Relaxed crystal structures

La3CO2 (Immm), relaxed in r2SCAN:
{"group": "Immm", "cell": {"a": 3.755, "b": 5.273, "c": 11.154}, "sites": [["La", "2a", 0, 0, 0], ["La", "4i", 0, 0, 0.3343], ["C", "2d", 0.5, 0, 0.5], ["O", "4j", 0.5, 0, 0.1612]]}

La4SiO2 (R-3m), relaxed in r2SCAN:
{"group": "R-3m", "cell": {"a": 3.814, "c": 40.283}, "sites": [["Si", "3a", 0, 0, 0], ["La", "6c", 0, 0, 0.3855], ["La", "6c", 0, 0, 0.1225], ["O", "6c", 0, 0, 0.2464]]}

LaZnGeO (P4/nmm), relaxed in r2SCAN:
{"group": "P4/nmm", "origin": 2, "cell": {"a": 4.116, "c": 9.043}, "sites": [["La", "2c", 0.25, 0.25, 0.3671], ["Zn", "2a", 0.75, 0.25, 0], ["Ge", "2c", 0.25, 0.25, 0.8351], ["O", "2b", 0.75, 0.25, 0.5]]}
